Relaxed structures from a DFT study of these cases:
- S in place of one Rh atom 0.2 Å below the Al/Rh-terminated RhAl(110) surface
- S in place of one Rh atom 2.3 Å below the Al/Rh-terminated RhAl(110) surface
- S in place of one Rh atom 4.3 Å below the Al/Rh-terminated RhAl(110) surface

They can include metastable forms, forms that only their symmetry keeps from distorting, and reference structures, such as a clean host or a free molecule. Many lattices were held, and may come from another functional. Learned potentials proposed many of the starting structures, and made any amorphous part.

A slab (36 Al, 35 Rh and 1 S atoms), relaxed in rev-vdW-DF2 with the first 24 atoms held:
72
Lattice="8.9631 0 0 -2.9877 8.4505 0 0 0 24.1" pbc="T T F"
Rh 4.482 0 5.5
Al 1.992 0.704 5.5
Rh -0.498 1.408 5.5
Al 5.975 2.113 5.5
Rh 3.486 2.817 5.5
Al 0.996 3.521 5.5
Rh -1.494 4.225 5.5
Al 4.979 4.929 5.5
Rh 2.49 5.634 5.5
Al 0 6.338 5.5
Rh -2.49 7.042 5.5
Al 3.984 7.746 5.5
Al 0 0 7.613
Rh 6.473 0.704 7.613
Al 3.984 1.408 7.613
Rh 1.494 2.113 7.613
Al -0.996 2.817 7.613
Rh 5.477 3.521 7.613
Al 2.988 4.225 7.613
Rh 0.498 4.929 7.613
Al -1.992 5.634 7.613
Rh 4.482 6.338 7.613
Al 1.992 7.042 7.613
Rh -0.498 7.746 7.613
Rh 4.482 0 9.719
Al 1.991 0.708 9.717
Rh 8.464 1.41 9.719
Al 5.974 2.112 9.712
Rh 3.481 2.816 9.713
Al 0.994 3.524 9.717
Rh -1.494 4.226 9.724
Al 4.979 4.929 9.71
Rh 2.488 5.635 9.723
Al 0.002 6.335 9.714
Rh -2.484 7.043 9.714
Al 3.986 7.747 9.711
Rh 6.476 0.703 11.821
Al 3.981 1.404 11.839
Rh 1.492 2.123 11.821
Al -0.997 2.825 11.842
Rh 5.465 3.516 11.811
Al 2.98 4.231 11.84
Rh 0.495 4.933 11.83
Al 6.97 5.632 11.844
Rh 4.492 6.339 11.81
Al 1.996 7.043 11.845
Rh -0.495 7.741 11.814
Al -2.982 8.448 11.838
Al 1.991 0.709 13.917
Rh -0.496 1.418 13.891
Rh 3.48 2.827 13.896
Rh -1.473 4.242 13.914
Rh 2.459 5.633 13.913
Rh -2.48 7.043 13.912
Rh 1.486 8.445 13.908
Al 5.97 2.108 13.96
Al 4.985 4.932 13.959
Al 0.004 6.324 14.018
Al 3.988 7.736 13.963
Al 0.971 3.588 14.061
Rh 1.507 2.076 15.914
Rh 6.457 0.67 15.956
Rh 5.539 3.527 15.953
Rh 4.456 6.308 15.956
Rh -0.511 7.798 15.981
Al 4.027 1.421 16.133
Al 7.977 2.767 16.085
Al 3.025 4.187 16.088
Al 5.94 8.412 16.133
Al -1.958 5.614 16.197
Al 1.977 6.973 16.195
S 0.119 5.987 17.423

A slab (36 Al, 35 Rh and 1 S atoms), relaxed in rev-vdW-DF2 with the first 24 atoms held:
72
Lattice="8.9631 0 0 -2.9877 8.4505 0 0 0 24.1" pbc="T T F"
Rh 4.482 0 5.5
Al 1.992 0.704 5.5
Rh -0.498 1.408 5.5
Al 5.975 2.113 5.5
Rh 3.486 2.817 5.5
Al 0.996 3.521 5.5
Rh -1.494 4.225 5.5
Al 4.979 4.929 5.5
Rh 2.49 5.634 5.5
Al 0 6.338 5.5
Rh -2.49 7.042 5.5
Al 3.984 7.746 5.5
Al 0 0 7.613
Rh 6.473 0.704 7.613
Al 3.984 1.408 7.613
Rh 1.494 2.113 7.613
Al -0.996 2.817 7.613
Rh 5.477 3.521 7.613
Al 2.988 4.225 7.613
Rh 0.498 4.929 7.613
Al -1.992 5.634 7.613
Rh 4.482 6.338 7.613
Al 1.992 7.042 7.613
Rh -0.498 7.746 7.613
Al 1.991 0.703 9.718
Rh -0.497 1.409 9.724
Al 5.975 2.112 9.709
Rh 3.48 2.816 9.714
Al 0.993 3.524 9.716
Rh -1.492 4.226 9.727
Al 4.981 4.93 9.709
Rh 2.49 5.634 9.72
Al 0.001 6.334 9.716
Rh -2.485 7.044 9.717
Al 3.986 7.747 9.71
Rh 1.493 8.449 9.718
Al 0.002 0.001 11.846
Rh 6.473 0.704 11.819
Al 3.979 1.407 11.824
Rh 1.491 2.12 11.826
Al 7.964 2.821 11.848
Rh 5.469 3.519 11.809
Al 2.984 4.227 11.832
Rh 0.498 4.93 11.836
Al -1.989 5.63 11.846
Rh 4.491 6.341 11.813
Al 1.991 7.038 11.834
Rh -0.501 7.737 11.824
Al 1.987 0.702 13.929
Rh -0.499 1.416 13.913
Rh 3.485 2.822 13.89
Rh 7.468 4.225 13.932
Rh 2.46 5.625 13.905
Rh 6.473 7.033 13.922
Rh 1.487 8.441 13.886
Al 5.964 2.108 13.958
Al 0.968 3.561 14.035
Al 4.975 4.931 13.958
Al 0.005 6.285 14.044
Al 3.989 7.749 13.96
Rh 6.468 0.71 15.949
Rh 1.51 2.085 15.928
Rh 4.413 6.319 15.95
Rh -0.496 7.776 15.934
Rh 5.402 3.489 15.972
Al 3.984 1.404 16.147
Al -0.926 2.783 16.125
Al 2.978 4.184 16.067
Al -1.992 5.713 16.124
Al 1.982 7.093 16.081
Al 5.948 8.434 16.155
S 7.018 4.074 17.719

A slab (36 Al, 35 Rh and 1 S atoms), relaxed in rev-vdW-DF2 with the first 24 atoms held:
72
Lattice="8.9631 0 0 -2.9877 8.4505 0 0 0 24.1" pbc="T T F"
Rh 4.482 0 5.5
Al 1.992 0.704 5.5
Rh -0.498 1.408 5.5
Al 5.975 2.113 5.5
Rh 3.486 2.817 5.5
Al 0.996 3.521 5.5
Rh -1.494 4.225 5.5
Al 4.979 4.929 5.5
Rh 2.49 5.634 5.5
Al 0 6.338 5.5
Rh -2.49 7.042 5.5
Al 3.984 7.746 5.5
Al 0 0 7.613
Rh 6.473 0.704 7.613
Al 3.984 1.408 7.613
Rh 1.494 2.113 7.613
Al -0.996 2.817 7.613
Rh 5.477 3.521 7.613
Al 2.988 4.225 7.613
Rh 0.498 4.929 7.613
Al -1.992 5.634 7.613
Rh 4.482 6.338 7.613
Al 1.992 7.042 7.613
Rh -0.498 7.746 7.613
Al 2.003 0.705 9.717
Rh -0.497 1.406 9.723
Al 5.966 2.104 9.718
Rh 3.484 2.822 9.722
Al 0.992 3.523 9.71
Rh 7.445 4.213 9.701
Al 4.977 4.934 9.71
Rh 2.488 5.638 9.726
Al 0.004 6.337 9.713
Rh -2.465 7.051 9.701
Al 3.984 7.746 9.714
Rh 1.495 8.447 9.73
Rh 6.462 0.693 11.825
Rh 1.499 2.118 11.824
Al 7.951 2.804 11.829
Rh 5.464 3.523 11.829
Rh 0.481 4.922 11.794
Al -1.981 5.637 11.818
Rh 4.5 6.349 11.794
Rh -0.483 7.747 11.83
Al -2.978 8.445 11.834
Al 3.974 1.436 11.859
Al 2.969 4.277 11.867
Al 2.009 6.992 11.93
Rh 4.459 0.074 13.893
Rh 8.443 1.369 13.896
Al 0.924 3.438 13.945
Rh -1.46 4.223 13.891
Al 5.084 4.929 13.936
Rh -2.486 7.031 13.893
Al 1.983 0.704 13.969
Al 5.974 2.122 13.968
Rh 3.445 2.899 13.963
Al 0.065 6.332 13.962
Al 3.934 7.684 13.968
S 2.672 5.143 14.71
Rh 6.467 0.679 15.954
Rh 1.46 2.058 15.995
Rh 5.509 3.504 15.981
Rh 0.583 4.886 15.98
Rh 4.467 6.242 15.987
Rh -0.478 7.726 15.95
Al -1.937 5.601 16.148
Al 5.955 8.373 16.137
Al 3.983 1.396 16.163
Al 7.968 2.809 16.158
Al 1.958 7.154 16.344
Al 3.057 3.978 16.771

A slab (36 Al, 35 Rh and 1 S atoms), relaxed in rev-vdW-DF2 with the first 24 atoms held:
72
Lattice="8.9631 0 0 -2.9877 8.4505 0 0 0 24.1" pbc="T T F"
Rh 4.482 0 5.5
Al 1.992 0.704 5.5
Rh -0.498 1.408 5.5
Al 5.975 2.113 5.5
Rh 3.486 2.817 5.5
Al 0.996 3.521 5.5
Rh -1.494 4.225 5.5
Al 4.979 4.929 5.5
Rh 2.49 5.634 5.5
Al 0 6.338 5.5
Rh -2.49 7.042 5.5
Al 3.984 7.746 5.5
Al 0 0 7.613
Rh 6.473 0.704 7.613
Al 3.984 1.408 7.613
Rh 1.494 2.113 7.613
Al -0.996 2.817 7.613
Rh 5.477 3.521 7.613
Al 2.988 4.225 7.613
Rh 0.498 4.929 7.613
Al -1.992 5.634 7.613
Rh 4.482 6.338 7.613
Al 1.992 7.042 7.613
Rh -0.498 7.746 7.613
Al 1.986 0.723 9.736
Rh -0.49 1.412 9.732
Al 5.964 2.102 9.71
Rh 3.479 2.816 9.732
Al 0.985 3.557 9.711
Rh 7.442 4.215 9.695
Al 4.987 4.933 9.706
Rh 2.518 5.647 9.694
Rh -2.479 7.047 9.731
Al 3.991 7.747 9.714
Rh 1.481 8.444 9.732
Al 0.008 6.307 9.775
Rh 6.46 0.675 11.834
Al 7.903 2.741 11.82
Rh 5.506 3.512 11.835
Al 3.092 4.222 11.816
Al -1.969 5.646 11.829
Rh 4.477 6.336 11.832
Al 1.958 7.021 11.829
Rh -0.525 7.815 11.842
Al 0 0.004 11.862
Al 3.977 1.412 11.862
Rh 1.468 2.197 11.875
S 0.61 4.622 12.395
Rh 8.466 1.375 13.937
Rh 3.502 2.798 13.936
Rh -1.437 4.197 13.902
Rh 2.465 5.571 13.902
Rh -2.48 7.018 13.917
Rh 1.497 8.423 13.916
Al 1.996 0.692 14.05
Al 5.99 2.092 13.994
Al 5.008 4.91 13.982
Al 3.967 7.701 13.987
Al -0.026 6.41 14.097
Al 1.048 3.359 14.283
Rh 6.482 0.675 15.981
Rh 5.497 3.502 15.974
Rh 4.478 6.296 15.968
Rh 1.525 2.014 16.148
Rh 0.495 4.931 16.074
Rh -0.498 7.742 16.068
Al 4.022 1.387 16.213
Al 6.968 5.618 16.213
Al 2.004 7.024 16.209
Al 5.96 8.39 16.214
Al 7.971 2.787 16.254
Al 3.002 4.188 16.256
